Relaxed surfaces of Mg8Cd7AgTe16 (P1)

Miller indices refer to the conventional cell with roughly a = 15.9 Å, b = 9.2 Å, c = 7.5 Å, alpha = 90.0°, beta = 90.0°, gamma = 90.0°. A slab's termination, or an adsorbate's site, needn't be the most stable one. Unless it was free, the lattice is the bulk crystal's, which may come from another functional.

A (100) slab (1 Ag, 7 Cd, 8 Mg and 16 Te atoms), relaxed in r2SCAN with the first 16 atoms held:
32
Lattice="7.5376 0 0 -0.0035 9.1697 0 0 0 27.6267" pbc="T T F"
Mg 0.016 2.278 11.148
Te 4.747 2.289 11.148
Te 4.741 6.881 11.15
Ag 7.503 6.889 11.17
Te 0.908 4.595 12.439
Cd 3.734 4.598 12.471
Te 0.9 9.166 12.481
Cd 3.722 9.154 12.481
Mg 7.53 0.002 15.11
Cd 7.527 4.586 15.109
Te 4.722 0.005 15.152
Te 4.678 4.588 15.155
Mg 3.752 2.285 16.439
Mg 3.751 6.891 16.438
Te 0.948 2.268 16.465
Te 0.947 6.906 16.453
Te 4.563 4.57 7.026
Te 4.562 9.161 7.028
Cd 7.112 4.607 7.918
Cd 7.11 9.114 7.924
Mg 3.893 6.864 8.446
Te 1.01 2.277 8.534
Mg 3.882 2.281 8.457
Te 1.051 6.86 8.585
Mg 0.035 2.298 19.149
Te 4.696 2.297 19.081
Mg 0.036 6.882 19.138
Te 4.695 6.882 19.079
Cd 3.232 0.003 19.738
Cd 3.228 4.589 19.733
Te 0.672 0.002 20.586
Te 0.67 4.593 20.583

A (100) slab (1 Ag, 7 Cd, 8 Mg and 16 Te atoms), relaxed in r2SCAN with the first 16 atoms held:
32
Lattice="7.5376 0 0 -0.0035 9.1697 0 0 0 27.6573" pbc="T T F"
Te 4.724 2.301 11.158
Mg 7.525 2.3 11.187
Te 4.724 6.886 11.154
Mg 7.527 6.884 11.173
Te 0.909 0.003 12.49
Cd 3.752 0.006 12.518
Te 0.906 4.596 12.484
Cd 3.748 4.595 12.516
Te 4.684 0.012 15.194
Te 4.682 4.6 15.191
Cd 7.529 4.622 15.176
Cd 7.526 9.151 15.183
Te 0.951 2.304 16.507
Mg 3.753 2.307 16.493
Mg 3.744 6.889 16.498
Te 0.954 6.884 16.558
Te 4.456 4.592 7.044
Te 4.508 0.009 7.063
Mg 7.048 0.008 7.865
Cd 7.014 4.59 7.903
Te 0.928 2.277 8.544
Mg 3.811 2.295 8.471
Te 0.928 6.907 8.53
Mg 3.81 6.89 8.468
Mg 7.461 2.303 19.13
Te 4.673 6.89 19.146
Te 4.609 2.305 19.154
Ag 0.016 6.884 19.2
Cd 3.144 9.133 19.75
Cd 3.148 4.646 19.752
Te 0.594 0.039 20.624
Te 0.594 4.565 20.629

A (110) slab (2 Ag, 14 Cd, 16 Mg and 32 Te atoms), relaxed in r2SCAN with the first 32 atoms held:
64
Lattice="7.5376 0 0 0.0524 18.3264 0 0 0 27.6853" pbc="T T F"
Mg 3.752 0.003 11.174
Te 0.908 4.622 11.181
Cd 3.734 4.595 11.201
Te 1.01 9.091 11.215
Mg 3.8 9.146 11.19
Cd 3.804 13.736 11.187
Te 0.961 13.759 11.17
Te 1 18.298 11.172
Te 4.678 2.263 12.53
Cd 7.527 2.303 12.505
Te 4.741 6.878 12.52
Ag 7.503 6.865 12.537
Cd 0.044 11.414 12.495
Te 4.736 11.419 12.527
Mg 7.578 16.033 12.512
Te 4.777 16.059 12.498
Te 0.958 16.054 15.148
Te 0.947 2.294 15.186
Mg 3.751 2.3 15.165
Te 0.9 6.864 15.164
Cd 3.722 6.858 15.154
Te 1.003 11.423 15.168
Mg 3.805 11.438 15.164
Cd 3.801 16.026 15.164
Te 4.724 0.022 16.47
Mg 7.527 0.005 16.478
Te 4.719 4.553 16.503
Mg 7.526 4.589 16.48
Te 4.743 9.162 16.487
Mg 7.551 9.158 16.477
Cd 0.043 13.733 16.514
Te 4.735 13.709 16.502
Te 0.712 2.272 7.049
Te 0.798 6.817 7.009
Te 0.761 11.455 7.024
Te 0.81 16.025 7.064
Cd 3.272 2.287 7.903
Mg 3.326 6.857 7.874
Cd 3.319 11.429 7.897
Mg 3.35 16.022 7.867
Mg 0.077 4.572 8.484
Te 4.741 4.583 8.518
Cd 0.162 9.117 8.494
Mg 0.107 13.741 8.474
Te 4.771 13.748 8.496
Mg 0.107 18.308 8.48
Te 4.762 18.293 8.542
Te 4.742 9.12 8.554
Te 0.925 0.007 19.124
Te 0.901 4.569 19.14
Te 0.837 9.244 19.142
Te 1.085 13.692 19.149
Mg 3.781 4.561 19.171
Cd 3.742 9.158 19.174
Mg 3.948 13.652 19.204
Cd 3.931 18.293 19.216
Mg 7.054 2.277 19.828
Cd 6.992 6.912 19.763
Ag 7.018 11.593 19.75
Cd 7.15 15.972 19.788
Te 4.511 2.311 20.657
Te 4.434 6.837 20.656
Te 4.555 11.365 20.702
Te 4.588 15.958 20.665

A (010) slab (2 Ag, 14 Cd, 16 Mg and 32 Te atoms), relaxed in r2SCAN with the first 32 atoms held:
64
Lattice="7.5376 0 0 0.056 15.8852 0 0 0 30.4795" pbc="T T F"
Mg 0.016 3.975 11.79
Te 4.747 3.974 11.8
Te 1.007 6.592 11.789
Mg 3.809 6.606 11.793
Mg 0.044 11.912 11.795
Te 4.78 11.941 11.797
Te 1.004 14.543 11.769
Mg 3.808 14.569 11.786
Cd 7.527 0.009 14.09
Cd 3.734 2.647 14.107
Te 0.908 2.679 14.104
Cd 0.047 7.918 14.11
Te 4.738 7.903 14.088
Te 0.962 10.61 14.089
Cd 3.804 10.579 14.088
Te 4.734 15.848 14.091
Ag 7.503 3.944 16.4
Te 4.741 3.963 16.392
Te 1.01 6.532 16.37
Mg 3.8 6.592 16.375
Mg 0.045 11.917 16.38
Te 4.78 11.936 16.381
Te 1.003 14.546 16.407
Mg 3.807 14.561 16.392
Cd 0.044 7.903 18.639
Mg 7.526 -0.001 18.675
Te 0.9 2.628 18.674
Cd 3.722 2.628 18.663
Te 4.736 7.891 18.67
Te 0.961 10.596 18.666
Cd 3.804 10.568 18.669
Te 4.775 15.843 18.678
Te 1.133 6.761 6.971
Te 4.713 11.775 6.982
Te 0.932 14.658 7.054
Te 4.912 3.782 7.156
Mg 7.27 12.324 7.742
Mg 3.494 14.084 7.746
Ag 7.441 4.548 7.828
Mg 3.66 6.122 7.786
Cd 3.766 2.651 9.441
Cd 0.159 7.843 9.354
Cd 3.866 10.629 9.4
Mg 0.083 15.833 9.408
Te 0.903 2.625 9.529
Te 4.814 7.921 9.534
Te 0.985 10.605 9.511
Te 4.776 15.819 9.489
Te 1.008 14.53 20.93
Mg 0.051 3.923 21.017
Te 4.756 3.966 20.959
Te 1.006 6.576 20.963
Mg 3.833 6.62 21.026
Mg 0.069 11.874 21.028
Te 4.778 11.921 20.973
Mg 3.836 14.577 21.02
Cd 7.181 0.43 22.672
Cd 3.414 2.187 22.675
Cd 7.212 8.369 22.671
Cd 3.456 10.125 22.686
Te 0.836 2.794 23.429
Te 4.638 7.753 23.426
Te 0.873 10.731 23.422
Te 4.657 15.703 23.419

A (1-10) slab (2 Ag, 14 Cd, 16 Mg and 32 Te atoms), relaxed in r2SCAN with the first 32 atoms held:
64
Lattice="7.5376 0 0 0.0595 18.3573 0 0 0 27.6742" pbc="T T F"
Cd 0.048 6.879 11.143
Mg 0.016 2.302 11.182
Te 4.747 2.296 11.19
Te 4.74 6.854 11.163
Mg 0.049 11.485 11.191
Te 4.784 11.5 11.201
Te 4.737 16.034 11.172
Cd 7.586 16.075 11.193
Te 0.908 0.023 12.539
Te 1.007 4.569 12.488
Mg 3.809 4.58 12.499
Te 0.965 9.198 12.511
Cd 3.808 9.173 12.5
Te 1.007 13.749 12.527
Mg 3.811 13.77 12.522
Cd 3.793 18.351 12.526
Te 4.738 4.557 15.135
Te 4.778 13.738 15.142
Cd 0.047 4.559 15.161
Mg 0.044 9.174 15.151
Te 4.78 9.199 15.167
Mg 0.048 13.775 15.161
Ag 7.563 18.329 15.16
Te 4.801 18.35 15.163
Te 1.01 2.229 16.427
Te 1.004 11.467 16.443
Mg 3.8 2.279 16.461
Te 0.962 6.901 16.488
Cd 3.804 6.874 16.472
Mg 3.808 11.481 16.471
Te 0.96 16.053 16.473
Cd 3.782 16.059 16.463
Te 4.592 4.542 7.009
Te 4.584 9.123 7.002
Te 4.589 13.791 7.007
Te 4.577 18.321 7.023
Mg 7.061 0.02 7.871
Cd 7.146 9.148 7.877
Mg 7.127 13.768 7.851
Ag 7.079 4.66 7.961
Te 0.877 2.315 8.536
Cd 3.793 2.286 8.473
Mg 3.921 6.825 8.47
Te 1.056 6.851 8.494
Te 0.987 11.495 8.548
Cd 3.938 11.459 8.455
Te 0.984 16.066 8.485
Mg 3.864 16.056 8.476
Te 4.737 2.247 19.101
Te 4.735 11.435 19.113
Te 4.794 16.058 19.147
Cd 0.155 2.235 19.152
Mg 0.097 6.869 19.179
Te 4.764 6.885 19.167
Cd 0.155 11.446 19.192
Mg 0.129 16.047 19.163
Cd 3.319 4.56 19.758
Mg 3.34 9.162 19.801
Cd 3.328 13.759 19.775
Mg 3.382 18.337 19.778
Te 0.756 4.577 20.621
Te 0.806 9.123 20.648
Te 0.852 18.296 20.641
Te 0.77 13.773 20.656
